Relaxed structures: In0.1875Al0.0625Ga0.75As/In0.375Ga0.625As on GaAs(001)

Each layer is strained to the substrate's lattice, and an alloy is one quasirandom cell.

A superlattice of the two layers (AlAs48Ga33In14), relaxed in r2SCAN:
96
Lattice="7.9917 0 0 0 7.9917 0 0 0 35.3574" pbc="T T T"
Ga 0.03 4.023 0.687
Ga 3.981 4.016 0.695
In 0.028 7.951 0.692
Ga 3.973 7.96 0.709
As 5.992 3.943 2.057
As 5.905 0.072 2.165
As 2.019 4.027 2.154
As 2.09 7.963 2.263
Ga 2.032 2.031 3.6
Ga 5.957 2.041 3.584
Ga 2.046 5.962 3.659
In 5.968 5.968 3.651
As 7.986 2.097 4.965
As 3.998 2.017 5.083
As 0.102 5.899 5.095
As 3.916 5.993 5.208
In 0.011 0.035 6.541
Al 0.015 3.968 6.538
Ga 3.98 0.033 6.565
Ga 3.983 3.977 6.554
As 2.007 3.976 7.973
As 5.985 3.99 7.952
As 2.083 0.014 8.083
As 5.905 0.004 8.062
Ga 2.032 2.03 9.428
Ga 5.956 2.031 9.427
Ga 2.032 5.958 9.428
Ga 5.958 5.959 9.427
As 0.01 2.083 10.766
As 0 5.904 10.796
As 3.981 2.013 10.878
As 3.995 5.984 10.906
In 0.021 0.016 12.308
Ga 3.978 0.024 12.312
Ga 0.023 3.972 12.287
Ga 3.986 3.979 12.307
As 5.994 3.901 13.668
As 5.9 0.111 13.779
As 2.013 3.984 13.75
As 2.092 0.007 13.863
Ga 2.03 2.031 15.248
Ga 5.957 2.043 15.245
Ga 2.041 5.958 15.206
In 5.968 5.967 15.207
As 7.989 2.08 16.626
As 0.103 5.92 16.646
As 3.993 2.018 16.735
As 3.908 5.976 16.751
Ga 0.022 4.013 18.123
Ga 3.974 7.975 18.146
Ga 3.978 4.01 18.167
In 0.019 7.987 18.183
As 6.002 4.08 19.531
As 1.991 4.054 19.576
As 2.114 7.918 19.697
As 5.877 7.899 19.65
In 5.95 2.032 21.123
Ga 2.032 5.947 21.118
Ga 5.956 5.949 21.107
In 2.037 2.03 21.181
As 7.987 5.985 22.481
As 3.997 5.882 22.605
As 7.973 1.984 22.697
As 4.011 2.101 22.82
Ga 3.997 4.044 24.231
In 7.986 4.043 24.22
In 3.997 7.936 24.226
In 7.985 7.924 24.226
As 2.097 4.018 25.751
As 5.89 4.019 25.756
As 1.996 7.982 25.866
As 5.991 7.981 25.871
Ga 2.03 2.037 27.212
Ga 5.957 2.037 27.213
Ga 2.031 5.966 27.212
Ga 5.958 5.966 27.212
As 7.988 5.89 28.544
As 7.989 2.114 28.589
As 3.995 1.991 28.702
As 3.997 5.998 28.654
Ga 3.999 4.027 30.076
Ga 7.986 4.036 30.094
Ga 3.999 7.953 30.117
In 7.984 7.97 30.073
As 2.013 4.092 31.483
As 5.975 4.078 31.504
As 2.079 7.886 31.597
As 5.909 7.899 31.618
In 2.034 2.029 33.034
In 5.953 2.029 33.092
Ga 2.032 5.951 33.07
Ga 5.958 5.951 33.076
As 0.004 5.895 34.456
As 0.026 2.089 34.618
As 3.992 5.977 34.572
As 3.963 1.995 34.729
